Relaxed surfaces of Sb2Se3 (R-3m)

Miller indices refer to the conventional cell with roughly a = 4.0 Å, c = 29.0 Å. A slab's termination, or an adsorbate's site, needn't be the most stable one. Unless it was free, the lattice is the bulk crystal's, which may come from another functional.

A (0001) slab (4 Sb and 6 Se atoms), relaxed in r2SCAN+rVV10:
10
Lattice="4.0297 0 0 -2.0149 3.4898 0 0 0 30.7889" pbc="T T F"
Se 0 0 7.153
Sb 2.015 1.163 8.689
Se 0 2.327 10.572
Sb 0 0 12.442
Se 2.015 1.163 13.993
Se 0 2.327 16.795
Sb 0 0 18.347
Se 2.015 1.163 20.217
Sb 0 2.327 22.1
Se 0 0 23.636
